Relaxed surfaces of Gd2TiO5 (Pnma)

Miller indices refer to the conventional cell with roughly a = 10.5 Å, b = 3.7 Å, c = 11.3 Å. A slab's termination, or an adsorbate's site, needn't be the most stable one. Unless it was free, the lattice is the bulk crystal's, which may come from another functional.

A (100) slab (16 Gd, 40 O and 8 Ti atoms), relaxed in r2SCAN with the first 24 atoms held:
64
Lattice="7.4877 0 0 0 11.3362 0 0 0 25.6543" pbc="T T F"
Gd 0.936 8.187 10.127
Gd 4.68 8.187 10.127
Gd 0.936 0.638 10.39
Gd 4.68 0.638 10.39
Ti 0.936 4.298 10.812
Ti 4.68 4.298 10.812
O 0.936 6.127 11.304
O 4.68 6.127 11.304
O 2.808 4.329 11.418
O 6.552 4.329 11.418
O 2.808 8.275 11.471
O 6.552 8.275 11.471
O 0.936 2.607 11.683
O 4.68 2.607 11.683
O 0.936 9.997 11.736
O 4.68 9.997 11.736
O 2.808 0.459 11.85
O 6.552 0.459 11.85
Ti 2.808 9.966 12.342
Ti 6.552 9.966 12.342
Gd 2.808 6.306 12.764
Gd 6.552 6.306 12.764
Gd 2.808 2.518 13.027
Gd 6.552 2.518 13.027
O 0.936 7.423 6.706
O 4.679 7.423 6.706
O 1.367 1.479 6.96
O 5.11 1.48 6.961
O 2.796 5.182 7.069
O 6.54 5.182 7.069
Ti 2.807 6.927 7.145
Ti 6.551 6.927 7.145
Gd 2.654 11.154 7.604
Gd 6.398 11.156 7.604
Gd 2.679 3.123 7.826
Gd 6.422 3.124 7.827
O 0.941 10.329 8.735
O 4.686 10.329 8.735
O 2.807 7.507 8.868
O 6.551 7.506 8.868
O 0.907 3.778 9.093
O 4.65 3.778 9.093
O 2.856 1.235 9.197
O 6.6 1.236 9.197
O 0.984 6.904 13.956
O 4.728 6.903 13.956
O 2.779 9.446 14.061
O 6.523 9.446 14.061
O 0.935 1.839 14.286
O 4.679 1.839 14.286
O 2.813 4.661 14.419
O 6.558 4.662 14.42
Gd 0.807 8.792 15.328
Gd 4.551 8.791 15.328
Gd 4.526 5.486 15.549
Gd 0.783 5.488 15.55
Ti 0.935 1.259 16.009
Ti 4.679 1.259 16.009
O 0.924 10.851 16.086
O 4.668 10.85 16.085
O 3.238 7.147 16.193
O 6.983 7.149 16.193
O 2.808 1.755 16.448
O 6.551 1.755 16.448

A (100) slab with H2O added as an adsorbate (16 Gd, 2 H, 41 O and 8 Ti atoms), relaxed in r2SCAN with the first 20 atoms held:
67
Lattice="7.4877 0 0 0 11.3362 0 0 0 25.6543" pbc="T T F"
O 0.936 7.423 6.706
O 4.679 7.423 6.706
O 1.367 1.479 6.96
O 5.11 1.48 6.961
O 2.796 5.182 7.07
O 6.54 5.182 7.069
Ti 2.807 6.927 7.145
Ti 6.551 6.927 7.145
Gd 2.654 11.154 7.604
Gd 6.398 11.156 7.604
Gd 2.679 3.123 7.826
Gd 6.422 3.124 7.827
O 0.941 10.329 8.735
O 4.686 10.329 8.735
O 2.807 7.507 8.868
O 6.551 7.506 8.868
O 0.907 3.778 9.093
O 4.65 3.778 9.093
O 2.856 1.235 9.197
O 6.6 1.236 9.197
Gd 0.941 8.291 9.918
Gd 4.674 8.286 9.936
Gd 0.948 0.803 10.522
Gd 4.688 0.777 10.529
Ti 0.917 4.335 10.804
Ti 4.656 4.345 10.793
O 0.95 6.19 11.149
O 4.654 6.193 11.121
O 6.539 4.389 11.314
O 6.56 8.409 11.322
O 2.804 8.383 11.365
O 2.797 4.399 11.473
O 0.954 10.107 11.621
O 4.687 10.1 11.692
O 0.931 2.717 11.826
O 4.659 2.71 11.785
O 2.808 0.573 12.007
O 6.57 0.555 12
Ti 2.817 10.029 12.285
Ti 6.601 10.002 12.306
Gd 6.539 6.466 12.539
Gd 2.796 6.455 12.622
Gd 6.494 2.598 13.154
Gd 2.825 2.657 13.233
O 4.733 7.032 13.817
O 0.894 6.791 14.011
O 6.677 9.402 13.966
O 2.793 9.483 13.969
O 6.375 4.723 14.092
O 2.881 4.715 14.396
O 4.676 1.969 14.481
O 0.868 2.547 14.66
Gd 4.689 8.932 15.225
Gd 0.677 4.926 15.28
Gd 1.115 8.685 15.304
Gd 4.593 5.66 15.483
O 0.947 10.993 15.755
O 3.122 7.532 16.035
Ti 0.907 1.339 16.145
O 4.633 10.932 16.126
Ti 4.65 1.319 16.18
O 6.515 7.695 16.226
O 2.767 1.749 16.627
O 6.554 1.706 16.679
O 6.444 4.91 16.869
H 6.5 7.418 17.148
H 6.389 4.04 17.286

A (100) slab with H2O added as an adsorbate (16 Gd, 2 H, 41 O and 8 Ti atoms), relaxed in r2SCAN with the first 20 atoms held:
67
Lattice="7.4877 0 0 0 11.3362 0 0 0 25.6543" pbc="T T F"
O 0.936 7.423 6.706
O 4.679 7.423 6.706
O 1.367 1.479 6.96
O 5.11 1.48 6.961
O 2.796 5.182 7.07
O 6.54 5.182 7.069
Ti 2.807 6.927 7.145
Ti 6.551 6.927 7.145
Gd 2.654 11.154 7.604
Gd 6.398 11.156 7.604
Gd 2.679 3.123 7.826
Gd 6.422 3.124 7.827
O 0.941 10.329 8.735
O 4.686 10.329 8.735
O 2.807 7.507 8.868
O 6.551 7.506 8.868
O 0.907 3.778 9.093
O 4.65 3.778 9.093
O 2.856 1.235 9.197
O 6.6 1.236 9.197
Gd 0.935 8.299 9.919
Gd 4.679 8.296 9.925
Gd 0.943 0.794 10.536
Gd 4.687 0.789 10.535
Ti 0.917 4.327 10.796
Ti 4.662 4.329 10.799
O 0.935 6.184 11.07
O 4.682 6.182 11.076
O 2.808 8.413 11.347
O 6.556 8.41 11.349
O 2.799 4.388 11.413
O 6.544 4.388 11.415
O 0.94 10.109 11.678
O 4.685 10.103 11.688
O 0.93 2.716 11.813
O 4.673 2.711 11.818
O 2.819 0.563 11.994
O 6.555 0.56 11.996
Ti 2.812 10.029 12.317
Ti 6.562 10.025 12.321
Gd 2.793 6.454 12.519
Gd 6.557 6.457 12.523
Gd 2.797 2.627 13.228
Gd 6.536 2.615 13.225
O 0.973 6.979 13.764
O 4.71 6.997 13.768
O 2.82 9.494 14.015
O 6.57 9.481 14.019
O 2.785 4.74 14.34
O 6.5 4.719 14.336
O 0.92 1.9 14.431
O 4.663 2.003 14.508
Gd 0.902 8.751 15.259
Gd 4.634 8.844 15.253
Gd 0.741 5.519 15.427
Gd 4.513 5.624 15.387
O 6.873 7.216 16.026
O 3.18 7.303 16.036
Ti 0.907 1.212 16.109
O 0.914 10.818 16.081
O 4.65 10.909 16.087
Ti 4.659 1.297 16.176
O 6.561 1.739 16.643
O 2.762 1.762 16.653
H 1.791 3.172 17.159
O 1.001 3.787 17.185
H 0.196 3.226 17.292

A (100) slab with H2O added as an adsorbate (16 Gd, 2 H, 41 O and 8 Ti atoms), relaxed in r2SCAN with the first 20 atoms held:
67
Lattice="7.4877 0 0 0 11.3362 0 0 0 25.6543" pbc="T T F"
O 0.936 7.423 6.706
O 4.679 7.423 6.706
O 1.367 1.479 6.96
O 5.11 1.48 6.961
O 2.796 5.182 7.07
O 6.54 5.182 7.069
Ti 2.807 6.927 7.145
Ti 6.551 6.927 7.145
Gd 2.654 11.154 7.604
Gd 6.398 11.156 7.604
Gd 2.679 3.123 7.826
Gd 6.422 3.124 7.827
O 0.941 10.329 8.735
O 4.686 10.329 8.735
O 2.807 7.507 8.868
O 6.551 7.506 8.868
O 0.907 3.778 9.093
O 4.65 3.778 9.093
O 2.856 1.235 9.197
O 6.6 1.236 9.197
Gd 0.941 8.291 9.918
Gd 4.674 8.287 9.935
Gd 0.947 0.801 10.523
Gd 4.687 0.776 10.53
Ti 0.917 4.334 10.803
Ti 4.656 4.344 10.792
O 0.95 6.189 11.143
O 4.654 6.192 11.117
O 6.538 4.388 11.31
O 6.56 8.411 11.321
O 2.804 8.385 11.365
O 2.797 4.398 11.472
O 0.954 10.106 11.626
O 4.687 10.099 11.693
O 0.929 2.715 11.827
O 4.658 2.709 11.786
O 2.808 0.571 12.008
O 6.57 0.554 12.004
Ti 2.818 10.028 12.287
Ti 6.601 10 12.31
Gd 6.539 6.465 12.532
Gd 2.797 6.454 12.62
Gd 6.493 2.598 13.157
Gd 2.823 2.657 13.232
O 4.732 7.026 13.814
O 0.895 6.794 13.999
O 6.673 9.393 13.968
O 2.796 9.48 13.973
O 6.376 4.725 14.086
O 2.879 4.711 14.391
O 4.674 1.982 14.487
O 0.864 2.551 14.667
Gd 4.688 8.915 15.229
Gd 0.679 4.936 15.278
Gd 1.117 8.68 15.301
Gd 4.605 5.639 15.474
O 0.941 10.994 15.751
O 3.108 7.527 16.032
Ti 0.909 1.339 16.149
O 4.637 10.927 16.113
Ti 4.654 1.315 16.182
O 6.517 7.636 16.211
O 2.754 1.737 16.631
O 6.538 1.717 16.686
O 6.442 4.87 16.861
H 6.516 7.309 17.117
H 6.385 3.961 17.195

A (100) slab with NH3 added as an adsorbate (16 Gd, 3 H, 1 N, 40 O and 8 Ti atoms), relaxed in r2SCAN with the first 20 atoms held:
68
Lattice="7.4877 0 0 0 11.3362 0 0 0 25.6543" pbc="T T F"
O 0.936 7.423 6.706
O 4.679 7.423 6.706
O 1.367 1.479 6.96
O 5.11 1.48 6.961
O 2.796 5.182 7.07
O 6.54 5.182 7.069
Ti 2.807 6.927 7.145
Ti 6.551 6.927 7.145
Gd 2.654 11.154 7.604
Gd 6.398 11.156 7.604
Gd 2.679 3.123 7.826
Gd 6.422 3.124 7.827
O 0.941 10.329 8.735
O 4.686 10.329 8.735
O 2.807 7.507 8.868
O 6.551 7.506 8.868
O 0.907 3.778 9.093
O 4.65 3.778 9.093
O 2.856 1.235 9.197
O 6.6 1.236 9.197
Gd 0.936 8.302 9.916
Gd 4.679 8.3 9.919
Gd 0.944 0.797 10.539
Gd 4.687 0.795 10.538
Ti 0.916 4.327 10.796
Ti 4.662 4.331 10.797
O 0.934 6.185 11.068
O 4.682 6.186 11.073
O 2.81 8.418 11.341
O 6.555 8.416 11.342
O 2.799 4.391 11.41
O 6.544 4.39 11.411
O 0.941 10.111 11.679
O 4.686 10.109 11.685
O 0.931 2.715 11.818
O 4.673 2.714 11.817
O 2.816 0.567 12.003
O 6.559 0.565 12.003
Ti 2.817 10.031 12.316
Ti 6.564 10.028 12.317
Gd 2.792 6.46 12.51
Gd 6.555 6.464 12.513
Gd 2.798 2.629 13.236
Gd 6.535 2.62 13.23
O 0.977 6.996 13.759
O 4.709 6.996 13.763
O 2.823 9.488 14.013
O 6.571 9.476 14.011
O 2.779 4.749 14.328
O 6.49 4.73 14.319
O 0.921 2.008 14.494
O 4.665 2.012 14.512
Gd 0.894 8.766 15.25
Gd 4.636 8.838 15.253
Gd 0.738 5.516 15.402
Gd 4.51 5.61 15.373
O 6.909 7.222 16.038
O 0.911 10.85 16.045
Ti 0.916 1.241 16.147
O 3.223 7.29 16.066
O 4.662 10.889 16.09
Ti 4.666 1.283 16.179
O 2.787 1.726 16.667
O 6.553 1.723 16.669
H 1.818 3.4 17.43
N 1.017 4.039 17.535
H 0.188 3.436 17.578
H 1.103 4.482 18.444

A (100) slab with NH3 added as an adsorbate (16 Gd, 3 H, 1 N, 40 O and 8 Ti atoms), relaxed in r2SCAN with the first 20 atoms held:
68
Lattice="7.4877 0 0 0 11.3362 0 0 0 25.6543" pbc="T T F"
O 0.936 7.423 6.706
O 4.679 7.423 6.706
O 1.367 1.479 6.96
O 5.11 1.48 6.961
O 2.796 5.182 7.07
O 6.54 5.182 7.069
Ti 2.807 6.927 7.145
Ti 6.551 6.927 7.145
Gd 2.654 11.154 7.604
Gd 6.398 11.156 7.604
Gd 2.679 3.123 7.826
Gd 6.422 3.124 7.827
O 0.941 10.329 8.735
O 4.686 10.329 8.735
O 2.807 7.507 8.868
O 6.551 7.506 8.868
O 0.907 3.778 9.093
O 4.65 3.778 9.093
O 2.856 1.235 9.197
O 6.6 1.236 9.197
Gd 0.936 8.29 9.931
Gd 4.681 8.286 9.932
Gd 0.945 0.76 10.531
Gd 4.683 0.777 10.529
Ti 0.917 4.326 10.793
Ti 4.66 4.34 10.794
O 0.934 6.182 11.086
O 4.686 6.184 11.086
O 2.793 4.386 11.408
O 6.547 4.388 11.432
O 2.811 8.399 11.354
O 6.554 8.395 11.363
O 0.941 10.089 11.708
O 4.686 10.093 11.674
O 0.921 2.694 11.786
O 4.671 2.713 11.791
O 2.814 0.538 12.001
O 6.557 0.554 11.984
Ti 2.83 9.996 12.35
Ti 6.552 10.024 12.314
Gd 2.784 6.459 12.549
Gd 6.579 6.449 12.56
Gd 2.779 2.606 13.165
Gd 6.537 2.627 13.188
O 4.713 6.892 13.795
O 0.992 7.015 13.814
O 2.845 9.409 14.033
O 6.554 9.518 14.022
O 2.738 4.681 14.32
O 4.635 1.924 14.409
O 6.555 4.71 14.357
O 0.907 1.973 14.473
Gd 0.847 8.926 15.243
Gd 4.502 5.418 15.36
Gd 4.739 8.616 15.357
Gd 0.78 5.545 15.494
Ti 4.725 1.113 16.036
O 6.876 7.38 16.023
O 4.65 10.723 16.045
Ti 0.773 1.43 16.178
O 3.335 7.053 16.163
O 0.934 11.013 16.185
O 6.393 1.644 16.563
O 2.945 1.699 16.743
H 2.829 2.615 17.012
N 0.864 3.533 17.119
H 7.395 3.478 17.47
H 1.396 3.683 17.977

A (100) slab (16 Gd, 40 O and 8 Ti atoms), relaxed in r2SCAN with the first 20 atoms held:
64
Lattice="7.4877 0 0 0 11.3362 0 0 0 25.6543" pbc="T T F"
O 0.936 7.423 6.706
O 4.679 7.423 6.706
O 1.367 1.479 6.96
O 5.11 1.48 6.961
O 2.796 5.182 7.07
O 6.54 5.182 7.069
Ti 2.807 6.927 7.145
Ti 6.551 6.927 7.145
Gd 2.654 11.154 7.604
Gd 6.398 11.156 7.604
Gd 2.679 3.123 7.826
Gd 6.422 3.124 7.827
O 0.941 10.329 8.735
O 4.686 10.329 8.735
O 2.807 7.507 8.868
O 6.551 7.506 8.868
O 0.907 3.778 9.093
O 4.65 3.778 9.093
O 2.856 1.235 9.197
O 6.6 1.236 9.197
Gd 0.935 8.302 9.916
Gd 4.679 8.302 9.917
Gd 0.942 0.8 10.539
Gd 4.686 0.798 10.54
Ti 0.919 4.328 10.797
Ti 4.663 4.328 10.797
O 0.94 6.19 11.079
O 4.683 6.19 11.079
O 2.809 8.42 11.341
O 6.553 8.42 11.341
O 2.802 4.396 11.41
O 6.546 4.397 11.408
O 0.937 10.11 11.684
O 4.681 10.11 11.691
O 0.933 2.716 11.808
O 4.677 2.716 11.807
O 2.814 0.564 12.001
O 6.559 0.563 12.004
Ti 2.803 10.032 12.316
Ti 6.551 10.03 12.319
Gd 2.808 6.46 12.511
Gd 6.552 6.462 12.51
Gd 2.8 2.626 13.245
Gd 6.542 2.624 13.242
O 0.978 6.984 13.781
O 4.722 6.993 13.777
O 2.793 9.48 14.014
O 6.549 9.47 14.015
O 2.794 4.755 14.325
O 6.525 4.752 14.319
O 0.925 2.031 14.48
O 4.669 2.017 14.476
Gd 0.861 8.824 15.267
Gd 4.594 8.847 15.251
Gd 0.776 5.566 15.377
Gd 4.526 5.591 15.383
O 6.991 7.223 16.081
O 3.236 7.254 16.07
O 0.912 10.887 16.063
O 4.658 10.891 16.071
Ti 0.921 1.288 16.152
Ti 4.665 1.292 16.153
O 2.797 1.74 16.605
O 6.542 1.741 16.605
